Relaxed structures from a DFT study of these cases:
- dicarbonyl(methylcyclopentadienyl)(nitrosyl)molybdenum adsorbed on AlN(0001), with NH2 on three in four of the top Al atoms and NH3 on the rest
- the reaction Mo(MeCp)(CO)2(NO) → Mo(MeCp)(CO)(NO)* + CO (Mo(MeCp)(CO)2(NO) = dicarbonyl(methylcyclopentadienyl)(nitrosyl)molybdenum) on AlN(0001), with NH2 on three in four of the top Al atoms and NH3 on the rest
- the reaction N-H* + Mo(MeCp)(CO)2(NO) → N-Mo(CO)2(NO)* + MeCpH (Mo(MeCp)(CO)2(NO) = dicarbonyl(methylcyclopentadienyl)(nitrosyl)molybdenum) on AlN(0001), with NH2 on three in four of the top Al atoms and NH3 on the rest

They can include metastable forms and reference structures, such as a clean host or a free molecule. Learned potentials proposed many of the starting structures, and made any amorphous part.

A slab (Al48C7H43MoN61O2), relaxed in r2SCAN+rVV10 with the first 57 atoms held:
162
Lattice="10.7517 0 0 -5.3759 9.3113 0 0 0 32.5" pbc="T T F"
H 1.787 0.009 6
H -0.886 1.552 6
H 1.786 3.095 6
H 7.163 3.113 6
H 4.49 4.656 6
H 1.787 6.216 6
H 7.163 6.199 6
H -0.885 7.759 6
H 1.787 9.303 6
N 7.169 0.002 7.022
N 4.48 1.552 7.023
N 9.854 1.552 7.022
N 1.793 3.106 7.022
N 7.169 3.103 7.022
N -0.896 4.656 7.023
N 4.478 4.656 7.022
N -3.583 6.209 7.023
N 1.793 6.206 7.022
N -0.897 7.76 7.023
N 4.48 7.759 7.023
N -3.583 9.31 7.023
Al 3.621 0.063 7.587
Al 0.896 1.552 7.617
Al 6.199 1.552 7.587
Al 3.62 3.04 7.587
Al -1.755 3.167 7.587
Al 0.823 4.656 7.587
Al 6.272 4.656 7.617
Al -1.755 6.144 7.587
Al 3.62 6.271 7.587
Al 0.896 7.76 7.617
Al 6.199 7.759 7.587
Al 3.621 9.248 7.587
N 3.584 0 9.482
N 8.96 0 9.482
N 0.896 1.552 9.482
N 6.272 1.552 9.482
N -1.792 3.104 9.482
N 3.584 3.104 9.482
N 0.896 4.656 9.482
N 6.272 4.656 9.482
N -1.792 6.208 9.482
N 3.584 6.208 9.482
N -4.48 7.759 9.482
N 0.896 7.759 9.482
Al 1.792 0 10.07
Al 7.168 0 10.07
Al -0.896 1.552 10.07
Al 4.48 1.552 10.07
Al 1.792 3.104 10.07
Al 7.168 3.104 10.07
Al -0.896 4.656 10.07
Al 4.48 4.656 10.07
Al -3.584 6.208 10.07
Al 1.792 6.208 10.07
Al -0.896 7.759 10.07
Al 4.48 7.759 10.07
N 1.792 0.005 11.948
N 7.168 3.108 11.949
N 4.483 4.652 11.947
N 1.794 6.214 11.948
N -0.891 7.761 11.949
N 1.788 9.31 11.95
N -0.89 1.548 11.954
N 4.48 1.552 11.961
N 1.786 3.1 11.95
N -0.896 4.655 11.953
N 7.16 6.206 11.95
N 4.481 7.758 11.959
Al 8.953 0.001 12.564
Al 0.899 1.549 12.585
Al 6.279 1.556 12.567
Al 3.576 3.108 12.563
Al 8.96 3.098 12.563
Al 0.902 4.662 12.558
Al 6.269 4.652 12.579
Al -1.797 6.212 12.551
Al 3.585 6.198 12.565
Al -4.474 7.767 12.565
Al 0.898 7.76 12.582
Al -1.796 9.306 12.562
N 6.277 1.563 14.45
N -1.783 3.097 14.444
N 3.565 3.102 14.444
N 0.9 4.675 14.435
N -1.802 6.212 14.424
N 3.596 6.192 14.447
N -1.796 9.304 14.448
N 3.571 9.304 14.446
N 0.905 1.542 14.468
N 6.267 4.65 14.454
N -4.469 7.779 14.452
N 0.898 7.76 14.461
Al 4.476 1.553 14.967
Al -0.896 4.663 14.969
Al 7.159 6.203 15.046
Al 4.48 7.756 14.976
Al 1.811 0.01 15.1
Al 7.156 0.005 15.091
Al 9.856 1.537 15.07
Al 1.768 3.115 15.071
Al 7.18 3.113 15.093
Al 4.482 4.631 15.089
Al 1.805 6.217 15.078
Al -0.894 7.748 15.064
N 7.019 0.035 16.937
N 9.906 1.369 16.898
N 4.505 1.501 16.892
N 1.56 3.122 16.892
N 7.329 3.2 16.933
N 4.549 4.461 16.92
N -0.907 4.738 16.899
N 7.062 6.223 16.903
N 1.936 6.328 16.923
N -0.861 7.647 16.917
N 4.484 7.679 16.915
N -3.647 9.247 17.045
H 0.793 0.372 17.126
H 5.305 0.91 17.17
H 4.643 2.458 17.237
H -0.107 4.187 17.237
H -1.79 4.331 17.231
H 7.087 5.256 17.226
H -0.844 5.738 17.177
H 5.291 7.11 17.222
H 3.589 7.25 17.202
H -0.039 8.149 17.248
H -3.835 8.25 17.183
H 3.66 1.12 17.323
H -2.864 6.636 17.319
H 4.559 8.618 17.311
H 9.111 1.047 17.429
H -0.344 2.058 17.441
H 1.721 2.283 17.434
H 8.015 2.625 17.4
H 2.526 5.647 17.381
H -1.629 8.103 17.401
H 1.948 8.528 17.449
H 7.25 0.869 17.455
H 6.504 3.29 17.509
H 1.901 3.885 17.457
H 3.787 4.137 17.499
H 5.137 5.053 17.489
H 1.104 6.457 17.484
H -2.243 6.594 19.139
Mo 2.105 0.285 19.397
N 2.778 1.939 19.379
O 3.306 3.002 19.539
C 0.302 0.945 19.676
C -2.421 7.362 19.873
O -0.739 1.327 20.039
H -0.447 8.388 19.968
C -1.466 8.304 20.313
H 6.221 6.977 20.487
C -3.63 7.566 20.582
C -2.1 9.112 21.306
C -3.438 8.66 21.495
H 3.736 0.616 21.845
H 5.331 8.99 22.247
C -4.384 9.096 22.564
H 1.156 0.828 22.831
H -4.244 8.489 23.463

A slab (Al48C7H43MoN61O2), relaxed in r2SCAN+rVV10 with the first 57 atoms held:
162
Lattice="10.7517 0 0 -5.3759 9.3113 0 0 0 32.5" pbc="T T F"
H 1.787 0.009 6
H -0.886 1.552 6
H 1.786 3.095 6
H 7.163 3.113 6
H 4.49 4.656 6
H 1.787 6.216 6
H 7.163 6.199 6
H -0.885 7.759 6
H 1.787 9.303 6
N 7.169 0.002 7.022
N 4.48 1.552 7.023
N 9.854 1.552 7.022
N 1.793 3.106 7.022
N 7.169 3.103 7.022
N -0.896 4.656 7.023
N 4.478 4.656 7.022
N -3.583 6.209 7.023
N 1.793 6.206 7.022
N -0.897 7.76 7.023
N 4.48 7.759 7.023
N -3.583 9.31 7.023
Al 3.621 0.063 7.587
Al 0.896 1.552 7.617
Al 6.199 1.552 7.587
Al 3.62 3.04 7.587
Al -1.755 3.167 7.587
Al 0.823 4.656 7.587
Al 6.272 4.656 7.617
Al -1.755 6.144 7.587
Al 3.62 6.271 7.587
Al 0.896 7.76 7.617
Al 6.199 7.759 7.587
Al 3.621 9.248 7.587
N 3.584 0 9.482
N 8.96 0 9.482
N 0.896 1.552 9.482
N 6.272 1.552 9.482
N -1.792 3.104 9.482
N 3.584 3.104 9.482
N 0.896 4.656 9.482
N 6.272 4.656 9.482
N -1.792 6.208 9.482
N 3.584 6.208 9.482
N -4.48 7.759 9.482
N 0.896 7.759 9.482
Al 1.792 0 10.07
Al 7.168 0 10.07
Al -0.896 1.552 10.07
Al 4.48 1.552 10.07
Al 1.792 3.104 10.07
Al 7.168 3.104 10.07
Al -0.896 4.656 10.07
Al 4.48 4.656 10.07
Al -3.584 6.208 10.07
Al 1.792 6.208 10.07
Al -0.896 7.759 10.07
Al 4.48 7.759 10.07
N 1.791 0.005 11.948
N 1.786 3.101 11.95
N 7.168 3.108 11.948
N 4.483 4.652 11.947
N 1.793 6.214 11.949
N -0.891 7.761 11.949
N 1.788 9.309 11.949
N -0.89 1.549 11.954
N 4.479 1.551 11.961
N -0.895 4.655 11.953
N 7.161 6.207 11.951
N 4.482 7.758 11.959
Al 8.953 0 12.561
Al 0.9 1.55 12.586
Al 6.28 1.555 12.564
Al 3.576 3.109 12.562
Al 8.959 3.099 12.563
Al 0.902 4.661 12.561
Al 6.27 4.653 12.579
Al -1.795 6.212 12.552
Al 3.585 6.198 12.563
Al -4.472 7.767 12.566
Al 0.897 7.76 12.583
Al -1.797 9.304 12.563
N 6.279 1.562 14.445
N -1.785 3.098 14.444
N 3.566 3.103 14.442
N 0.9 4.672 14.44
N -1.798 6.211 14.425
N 3.595 6.192 14.444
N 3.57 9.302 14.44
N 0.905 1.545 14.469
N 6.269 4.652 14.455
N -4.467 7.78 14.456
N 0.896 7.76 14.463
N -1.799 9.301 14.45
Al 4.477 1.553 14.958
Al -0.896 4.661 14.974
Al 7.165 6.204 15.048
Al 4.48 7.755 14.97
Al 1.808 0.014 15.106
Al 7.157 0.005 15.088
Al 9.854 1.536 15.06
Al 1.772 3.115 15.081
Al 7.178 3.112 15.095
Al 4.484 4.631 15.087
Al 1.805 6.218 15.078
Al -0.896 7.747 15.072
N 7.024 0.03 16.932
N 9.891 1.357 16.886
N 4.506 1.469 16.871
N 1.583 3.123 16.905
N 7.313 3.191 16.935
N 4.536 4.467 16.914
N -0.908 4.73 16.905
N 7.072 6.207 16.903
N 1.946 6.324 16.922
N -0.867 7.638 16.927
N 4.486 7.676 16.91
H 0.757 0.378 17.112
H 5.305 0.871 17.141
N -3.672 9.27 17.057
H -1.789 4.329 17.245
H 7.083 5.231 17.202
H -0.846 5.731 17.183
H 5.295 7.105 17.205
H 3.591 7.246 17.196
H -3.83 8.269 17.196
H 3.662 1.075 17.294
H 4.645 2.405 17.26
H -0.111 4.181 17.252
H -0.047 8.135 17.268
H 4.56 8.617 17.302
H 9.07 1.044 17.382
H -0.388 2.06 17.436
H 8.005 2.635 17.416
H 2.557 5.643 17.356
H -2.868 6.604 17.363
H -1.637 8.075 17.424
H 1.94 8.521 17.45
H 7.222 0.865 17.462
H 1.74 2.296 17.469
H 6.487 3.281 17.51
H 1.882 3.911 17.46
H 3.792 4.082 17.478
H 5.124 5.033 17.507
H 1.121 6.432 17.497
H 6.502 6.627 19.249
Mo 2.028 0.337 19.402
N 3.112 1.756 19.405
O 3.838 2.699 19.533
H -1.605 7.076 19.53
C 0.501 1.516 19.594
O -0.388 2.209 19.898
C -3.799 7.314 19.949
C -2.398 7.578 20.062
H 4.235 7.704 20.26
C -4.502 8.103 20.878
C 4.778 8.078 21.13
C -2.246 8.558 21.085
H -1.312 8.973 21.432
H 4.395 9.069 21.376
C -3.54 8.9 21.578
H 4.551 7.416 21.969
H 1.616 0.277 22.379

A slab (Al48H36N60), relaxed in r2SCAN+rVV10 with the first 57 atoms held:
144
Lattice="10.7517 0 0 -5.3759 9.3113 0 0 0 32.5" pbc="T T F"
H 1.787 0.009 6
H -0.886 1.552 6
H 1.786 3.095 6
H 7.163 3.113 6
H 4.49 4.656 6
H 1.787 6.216 6
H 7.163 6.199 6
H -0.885 7.759 6
H 1.787 9.303 6
N 7.169 0.002 7.022
N 4.48 1.552 7.023
N 9.854 1.552 7.022
N 1.793 3.106 7.022
N 7.169 3.103 7.022
N -0.896 4.656 7.023
N 4.478 4.656 7.022
N -3.583 6.209 7.023
N 1.793 6.206 7.022
N -0.897 7.76 7.023
N 4.48 7.759 7.023
N -3.583 9.31 7.023
Al 3.621 0.063 7.587
Al 0.896 1.552 7.617
Al 6.199 1.552 7.587
Al 3.62 3.04 7.587
Al -1.755 3.167 7.587
Al 0.823 4.656 7.587
Al 6.272 4.656 7.617
Al -1.755 6.144 7.587
Al 3.62 6.271 7.587
Al 0.896 7.76 7.617
Al 6.199 7.759 7.587
Al 3.621 9.248 7.587
N 3.584 0 9.482
N 8.96 0 9.482
N 0.896 1.552 9.482
N 6.272 1.552 9.482
N -1.792 3.104 9.482
N 3.584 3.104 9.482
N 0.896 4.656 9.482
N 6.272 4.656 9.482
N -1.792 6.208 9.482
N 3.584 6.208 9.482
N -4.48 7.759 9.482
N 0.896 7.759 9.482
Al 1.792 0 10.07
Al 7.168 0 10.07
Al -0.896 1.552 10.07
Al 4.48 1.552 10.07
Al 1.792 3.104 10.07
Al 7.168 3.104 10.07
Al -0.896 4.656 10.07
Al 4.48 4.656 10.07
Al -3.584 6.208 10.07
Al 1.792 6.208 10.07
Al -0.896 7.759 10.07
Al 4.48 7.759 10.07
N 1.793 3.104 11.947
N 1.79 6.214 11.945
N 7.164 6.2 11.948
N -0.888 7.76 11.947
N 1.791 0.005 11.953
N 7.164 0.002 11.954
N -0.895 1.552 11.951
N 4.483 1.556 11.954
N 7.165 3.104 11.958
N -0.898 4.653 11.956
N 4.486 4.651 11.95
N 4.477 7.759 11.954
Al 6.273 7.753 12.544
Al 3.595 0.003 12.554
Al 8.953 0.003 12.565
Al 0.894 1.563 12.563
Al 6.269 1.553 12.591
Al 3.585 3.103 12.581
Al 8.954 3.099 12.57
Al 0.902 4.659 12.556
Al 6.27 4.651 12.589
Al -1.794 6.213 12.554
Al 3.581 6.196 12.556
Al 0.901 7.763 12.581
N 0.897 1.559 14.444
N 0.901 4.664 14.431
N -1.794 6.217 14.431
N 3.583 6.195 14.431
N 6.271 7.756 14.428
N -1.792 9.304 14.428
N 6.265 1.555 14.479
N -1.786 3.099 14.46
N 3.575 3.106 14.461
N 6.275 4.656 14.472
N 0.902 7.765 14.46
N 3.583 9.308 14.451
Al 1.796 0 14.951
Al -0.892 4.667 14.972
Al 4.475 7.746 14.965
Al 7.162 0.008 15.101
Al -0.888 1.545 15.071
Al 4.46 1.549 15.103
Al 1.785 3.112 15.078
Al 7.171 3.107 15.103
Al 4.483 4.648 15.09
Al -3.58 6.207 15.072
Al 1.797 6.215 15.067
Al -0.893 7.762 15.058
N 1.757 0.018 16.89
N 7.223 0.047 16.943
N 9.936 1.371 16.927
N 4.219 1.503 16.942
N 1.644 3.205 16.938
N 4.486 4.618 16.937
N -0.85 4.723 16.908
N -3.581 6.309 16.939
N 1.893 6.27 16.928
N -0.817 7.707 16.922
N 4.495 7.665 16.908
N 7.276 3.237 16.953
H 0.867 0.484 17.157
H 2.599 0.584 17.171
H 9.037 1.002 17.245
H 0.01 4.226 17.212
H -0.8 5.715 17.197
H 5.33 7.138 17.211
H 3.626 7.166 17.187
H 0.017 8.239 17.174
H 4.286 2.438 17.341
H 2.54 3.469 17.34
H -1.704 4.297 17.284
H 1.85 5.338 17.331
H 7.139 5.356 17.302
H -2.692 6.646 17.295
H 1.09 6.737 17.336
H -3.616 8.395 17.303
H 4.505 8.597 17.322
H 1.425 2.341 17.41
H 7.849 2.524 17.384
H 6.377 3.199 17.423
H 5.336 4.898 17.405
H 3.751 5.136 17.4
H 6.786 0.787 17.469
H 4.839 0.901 17.468
H -0.591 2.17 17.505
H -1.547 8.165 17.45
H 2.019 8.563 17.54

A slab (Al48C2H35MoN61O3), relaxed in r2SCAN+rVV10 with the first 57 atoms held:
150
Lattice="10.7517 0 0 -5.3759 9.3113 0 0 0 32.5" pbc="T T F"
H 1.787 0.009 6
H -0.886 1.552 6
H 1.786 3.095 6
H 7.163 3.113 6
H 4.49 4.656 6
H 1.787 6.216 6
H 7.163 6.199 6
H -0.885 7.759 6
H 1.787 9.303 6
N 7.169 0.002 7.022
N 4.48 1.552 7.023
N 9.854 1.552 7.022
N 1.793 3.106 7.022
N 7.169 3.103 7.022
N -0.896 4.656 7.023
N 4.478 4.656 7.022
N -3.583 6.209 7.023
N 1.793 6.206 7.022
N -0.897 7.76 7.023
N 4.48 7.759 7.023
N -3.583 9.31 7.023
Al 3.621 0.063 7.587
Al 0.896 1.552 7.617
Al 6.199 1.552 7.587
Al 3.62 3.04 7.587
Al -1.755 3.167 7.587
Al 0.823 4.656 7.587
Al 6.272 4.656 7.617
Al -1.755 6.144 7.587
Al 3.62 6.271 7.587
Al 0.896 7.76 7.617
Al 6.199 7.759 7.587
Al 3.621 9.248 7.587
N 3.584 0 9.482
N 8.96 0 9.482
N 0.896 1.552 9.482
N 6.272 1.552 9.482
N -1.792 3.104 9.482
N 3.584 3.104 9.482
N 0.896 4.656 9.482
N 6.272 4.656 9.482
N -1.792 6.208 9.482
N 3.584 6.208 9.482
N -4.48 7.759 9.482
N 0.896 7.759 9.482
Al 1.792 0 10.07
Al 7.168 0 10.07
Al -0.896 1.552 10.07
Al 4.48 1.552 10.07
Al 1.792 3.104 10.07
Al 7.168 3.104 10.07
Al -0.896 4.656 10.07
Al 4.48 4.656 10.07
Al -3.584 6.208 10.07
Al 1.792 6.208 10.07
Al -0.896 7.759 10.07
Al 4.48 7.759 10.07
N 1.789 0.004 11.949
N -0.894 1.549 11.948
N 1.791 3.102 11.947
N 1.789 6.213 11.946
N -0.891 7.76 11.949
N 7.165 0 11.951
N 4.483 1.557 11.953
N 7.165 3.106 11.955
N -0.899 4.656 11.958
N 4.486 4.652 11.952
N 7.166 6.202 11.954
N 4.481 7.757 11.956
Al 3.587 0.005 12.55
Al 8.956 0 12.562
Al 0.894 1.556 12.57
Al 6.273 1.553 12.58
Al 3.582 3.106 12.574
Al 8.956 3.095 12.564
Al 0.902 4.658 12.553
Al 6.272 4.652 12.592
Al -1.795 6.215 12.562
Al 3.581 6.198 12.56
Al -4.476 7.758 12.56
Al 0.899 7.762 12.578
N 3.584 0.004 14.42
N 0.896 1.554 14.445
N -1.784 3.093 14.447
N 0.897 4.659 14.431
N 3.574 6.195 14.435
N -4.475 7.759 14.446
N 3.583 9.302 14.445
N 6.274 1.552 14.467
N 3.57 3.106 14.455
N 6.276 4.652 14.475
N -1.79 6.219 14.452
N 0.893 7.767 14.457
Al -0.894 4.659 14.956
Al 4.476 7.743 14.978
Al -3.571 9.305 15.026
Al 7.17 0.004 15.083
Al -0.884 1.534 15.074
Al 4.465 1.551 15.053
Al 1.781 3.105 15.065
Al 7.175 3.104 15.096
Al 4.478 4.648 15.091
Al 1.783 6.215 15.071
Al 7.165 6.206 15.092
Al -0.908 7.781 15.052
N 1.885 0.124 16.907
H 1.862 1.148 16.945
N 9.847 1.321 16.908
N 4.471 1.532 16.938
N 1.706 3.178 16.924
N 7.302 3.221 16.943
N -0.918 4.566 16.903
N 4.498 4.57 16.938
N 1.843 6.229 16.927
N 7.092 6.313 16.929
N 4.498 7.623 16.913
N -0.859 7.96 16.933
N 1.771 9.243 16.933
H 0.091 8.341 17.078
H 8.954 0.934 17.201
H 5.44 1.338 17.165
H 4.369 2.513 17.225
H -1.774 4.028 17.158
H -0.04 4.126 17.214
H 3.663 7.091 17.211
H 5.361 7.105 17.181
H 5.307 5.031 17.34
H 1.773 5.294 17.32
H 4.497 8.554 17.333
H -4.387 9.21 17.325
H 7.778 2.474 17.43
H 2.567 3.341 17.43
H 3.709 4.989 17.414
H -0.995 5.457 17.372
H 1.172 6.787 17.432
H -3.209 7.104 17.374
H 2.136 8.452 17.443
H 1.154 2.576 17.516
H 6.452 3.423 17.456
H 7.314 5.485 17.467
H -0.889 7.104 17.465
H 7.056 0.691 17.589
H -0.624 1.978 17.621
Mo 3.542 0.071 18.406
N 4.947 0.088 19.541
C 2.62 1.428 19.525
C -2.714 8.007 19.539
O 2.071 2.207 20.177
O -3.214 7.232 20.233
O 5.881 0.098 20.26

A molecule (C6H8), relaxed in r2SCAN+rVV10:
14
C6H8
H -0.416 -2.169 -1.308
C -0.424 -0.269 1.11
C -0.006 0.599 0.005
C -0.042 2.086 0.064
C 0.393 -0.182 -1.02
C 0.258 -1.621 -0.637
C -0.278 -1.558 0.758
H -0.792 0.096 2.061
H 0.579 2.462 0.882
H -1.057 2.448 0.249
H 0.314 2.53 -0.865
H 0.758 0.159 -1.978
H 1.216 -2.155 -0.681
H -0.504 -2.427 1.36

A slab (Al48C2H35MoN61O3), relaxed in r2SCAN+rVV10 with the first 57 atoms held:
150
Lattice="10.7517 0 0 -5.3759 9.3113 0 0 0 32.5" pbc="T T F"
H 1.787 0.009 6
H -0.886 1.552 6
H 1.786 3.095 6
H 7.163 3.113 6
H 4.49 4.656 6
H 1.787 6.216 6
H 7.163 6.199 6
H -0.885 7.759 6
H 1.787 9.303 6
N 7.169 0.002 7.022
N 4.48 1.552 7.023
N 9.854 1.552 7.022
N 1.793 3.106 7.022
N 7.169 3.103 7.022
N -0.896 4.656 7.023
N 4.478 4.656 7.022
N -3.583 6.209 7.023
N 1.793 6.206 7.022
N -0.897 7.76 7.023
N 4.48 7.759 7.023
N -3.583 9.31 7.023
Al 3.621 0.063 7.587
Al 0.896 1.552 7.617
Al 6.199 1.552 7.587
Al 3.62 3.04 7.587
Al -1.755 3.167 7.587
Al 0.823 4.656 7.587
Al 6.272 4.656 7.617
Al -1.755 6.144 7.587
Al 3.62 6.271 7.587
Al 0.896 7.76 7.617
Al 6.199 7.759 7.587
Al 3.621 9.248 7.587
N 3.584 0 9.482
N 8.96 0 9.482
N 0.896 1.552 9.482
N 6.272 1.552 9.482
N -1.792 3.104 9.482
N 3.584 3.104 9.482
N 0.896 4.656 9.482
N 6.272 4.656 9.482
N -1.792 6.208 9.482
N 3.584 6.208 9.482
N -4.48 7.759 9.482
N 0.896 7.759 9.482
Al 1.792 0 10.07
Al 7.168 0 10.07
Al -0.896 1.552 10.07
Al 4.48 1.552 10.07
Al 1.792 3.104 10.07
Al 7.168 3.104 10.07
Al -0.896 4.656 10.07
Al 4.48 4.656 10.07
Al -3.584 6.208 10.07
Al 1.792 6.208 10.07
Al -0.896 7.759 10.07
Al 4.48 7.759 10.07
N 1.788 0.003 11.947
N 1.79 3.101 11.946
N 4.487 4.656 11.948
N 1.788 6.214 11.946
N -0.891 7.76 11.95
N 7.165 -0.001 11.954
N -0.895 1.551 11.951
N 4.483 1.555 11.95
N 7.165 3.105 11.956
N -0.899 4.655 11.96
N 7.169 6.201 11.954
N 4.48 7.758 11.956
Al 3.585 0.005 12.551
Al 8.956 0.002 12.566
Al 0.893 1.554 12.571
Al 6.272 1.553 12.581
Al 3.585 3.107 12.562
Al 8.955 3.096 12.571
Al 0.902 4.658 12.553
Al 6.272 4.652 12.59
Al -1.791 6.214 12.565
Al 3.58 6.199 12.558
Al -4.474 7.756 12.557
Al 0.897 7.763 12.581
N 3.578 0.006 14.422
N 0.894 1.552 14.448
N 3.576 3.112 14.433
N 0.901 4.661 14.429
N 3.571 6.199 14.434
N -4.472 7.753 14.438
N 6.269 1.551 14.467
N -1.787 3.095 14.459
N 6.274 4.652 14.473
N -1.782 6.219 14.458
N 0.89 7.767 14.463
N 3.584 9.304 14.451
Al 1.8 0.005 15.032
Al 4.456 1.557 15.046
Al 1.79 3.104 15.047
Al -0.888 4.658 14.975
Al 4.482 7.743 14.973
Al 7.168 0.005 15.086
Al -0.888 1.537 15.085
Al 7.17 3.102 15.102
Al 4.477 4.651 15.082
Al -3.579 6.202 15.084
Al 1.781 6.213 15.066
Al -0.911 7.787 15.058
N 9.888 1.358 16.927
N 4.402 1.571 16.924
N 1.64 3.12 16.899
N 7.277 3.2 16.949
N -0.823 4.536 16.916
N 4.468 4.596 16.929
N 1.814 6.249 16.926
N 7.133 6.223 16.936
N 4.483 7.622 16.915
N -0.919 7.993 16.945
N -3.637 9.237 16.917
N 1.725 9.285 16.935
H 0.026 3.947 17.13
H -3.866 8.268 17.129
H 0.013 8.422 17.1
H 0.881 0.421 17.183
H 5.359 1.389 17.207
H 4.263 2.553 17.193
H -1.7 4.111 17.246
H 3.62 7.13 17.201
H 5.305 7.065 17.207
H 9.034 1 17.334
H 1.646 2.189 17.295
H 7.211 5.277 17.304
H 4.53 8.548 17.34
H 7.886 2.55 17.425
H 2.419 3.562 17.377
H 5.296 4.958 17.383
H 3.701 5.074 17.385
H -0.688 5.409 17.407
H 1.711 5.371 17.419
H -2.926 6.761 17.444
H 1.199 6.9 17.391
H 7.069 0.817 17.488
H 6.427 3.284 17.494
H -0.9 7.137 17.481
H 2.137 8.565 17.509
H -0.452 2.021 17.569
Mo 3.427 0.147 18.391
N 4.827 0.216 19.528
C 2.496 1.505 19.496
C -2.8 8.101 19.573
O 1.962 2.277 20.166
O 5.754 0.249 20.254
O -3.272 7.338 20.298

A slab (Al48C7H43MoN61O2), relaxed in r2SCAN+rVV10 with the first 57 atoms held:
162
Lattice="10.7517 0 0 -5.3759 9.3113 0 0 0 32.5" pbc="T T F"
H 1.787 0.009 6
H -0.886 1.552 6
H 1.786 3.095 6
H 7.163 3.113 6
H 4.49 4.656 6
H 1.787 6.216 6
H 7.163 6.199 6
H -0.885 7.759 6
H 1.787 9.303 6
N 7.169 0.002 7.022
N 4.48 1.552 7.023
N 9.854 1.552 7.022
N 1.793 3.106 7.022
N 7.169 3.103 7.022
N -0.896 4.656 7.023
N 4.478 4.656 7.022
N -3.583 6.209 7.023
N 1.793 6.206 7.022
N -0.897 7.76 7.023
N 4.48 7.759 7.023
N -3.583 9.31 7.023
Al 3.621 0.063 7.587
Al 0.896 1.552 7.617
Al 6.199 1.552 7.587
Al 3.62 3.041 7.587
Al -1.755 3.167 7.587
Al 0.823 4.656 7.587
Al 6.272 4.656 7.617
Al -1.755 6.144 7.587
Al 3.62 6.271 7.587
Al 0.896 7.76 7.617
Al 6.199 7.759 7.587
Al 3.621 9.248 7.587
N 3.584 0 9.482
N 8.96 0 9.482
N 0.896 1.552 9.482
N 6.272 1.552 9.482
N -1.792 3.104 9.482
N 3.584 3.104 9.482
N 0.896 4.656 9.482
N 6.272 4.656 9.482
N -1.792 6.207 9.482
N 3.584 6.207 9.482
N -4.48 7.759 9.482
N 0.896 7.759 9.482
Al 1.792 0 10.07
Al 7.168 0 10.07
Al -0.896 1.552 10.07
Al 4.48 1.552 10.07
Al 1.792 3.104 10.07
Al 7.168 3.104 10.07
Al -0.896 4.656 10.07
Al 4.48 4.656 10.07
Al -3.584 6.207 10.07
Al 1.792 6.207 10.07
Al -0.896 7.759 10.07
Al 4.48 7.759 10.07
N 1.791 0.005 11.946
N 7.164 3.109 11.948
N 7.163 6.204 11.949
N -0.889 7.757 11.947
N 1.79 9.306 11.949
N -0.892 1.548 11.952
N 4.48 1.554 11.958
N 1.788 3.103 11.951
N -0.895 4.655 11.954
N 4.483 4.657 11.953
N 1.793 6.21 11.955
N 4.479 7.759 11.96
Al 8.954 0.002 12.568
Al 0.899 1.552 12.58
Al 6.28 1.551 12.556
Al 3.578 3.112 12.565
Al 8.956 3.1 12.556
Al 0.899 4.657 12.569
Al 6.27 4.656 12.586
Al -1.796 6.21 12.557
Al 3.585 6.203 12.574
Al -4.474 7.762 12.561
Al 0.898 7.758 12.581
Al -1.794 9.303 12.553
N 6.28 1.548 14.438
N 3.576 3.107 14.449
N 8.954 3.099 14.43
N -1.797 6.21 14.433
N -4.469 7.769 14.44
N -1.787 9.3 14.428
N 8.943 0 14.455
N 0.903 1.552 14.458
N 0.893 4.662 14.455
N 6.269 4.655 14.467
N 3.592 6.204 14.462
N 0.901 7.759 14.462
Al 4.483 1.549 14.948
Al -0.908 4.652 14.985
Al 4.488 7.764 14.993
Al 1.804 0.009 15.071
Al 7.148 0.006 15.083
Al -0.895 1.555 15.062
Al 1.781 3.107 15.089
Al 7.173 3.103 15.082
Al 4.485 4.646 15.098
Al 1.8 6.208 15.086
Al 7.166 6.208 15.07
Al -0.89 7.75 15.059
N 1.926 0.098 16.934
N -0.833 1.484 16.903
N 4.492 1.527 16.875
N 1.657 3.18 16.93
N 7.208 3.166 16.931
N 4.511 4.513 16.945
N -1.006 4.655 16.919
N 1.876 6.31 16.922
N 7.082 6.25 16.928
N -0.861 7.659 16.912
N 4.642 7.818 16.922
N 1.857 9.251 17.005
H 1.963 8.22 17.07
H 8.181 0.285 17.154
H 5.299 1.015 17.237
H 3.612 1.056 17.165
H -0.041 2.041 17.224
H 4.536 2.494 17.219
H -1.899 4.196 17.192
H -0.984 5.636 17.24
H 5.511 7.3 17.177
H 4.72 8.811 17.21
H 1.148 0.608 17.34
H 6.32 3.537 17.268
H -0.227 4.127 17.316
H 1.752 4.096 17.347
H 7.032 5.32 17.331
H -1.618 8.17 17.349
H 9.147 1.853 17.443
H 3.639 4.265 17.392
H -2.855 6.658 17.373
H 3.862 7.41 17.429
H -0.031 8.029 17.361
H -3.505 8.505 17.392
H 7.341 2.311 17.461
H 4.979 5.195 17.527
H 2.63 5.897 17.45
H 1.068 6.383 17.524
H 2.034 2.487 17.561
H 3.916 0.132 19.004
Mo 1.695 9.27 19.427
N 2.861 7.921 19.546
C 8.434 1.32 19.665
C 4.669 0.105 19.775
O 3.535 6.959 19.775
O 9.197 2.133 20.006
H 5.112 2.272 20.12
H -0.546 7.238 20.199
C 5.298 1.235 20.363
C -0.241 8.25 20.417
C 6.178 0.769 21.398
C 0.702 8.659 21.407
H 7.217 2.561 21.959
H 1.245 8.004 22.072
C 6.895 1.616 22.395
H 7.778 1.107 22.781
H 6.236 1.841 23.238
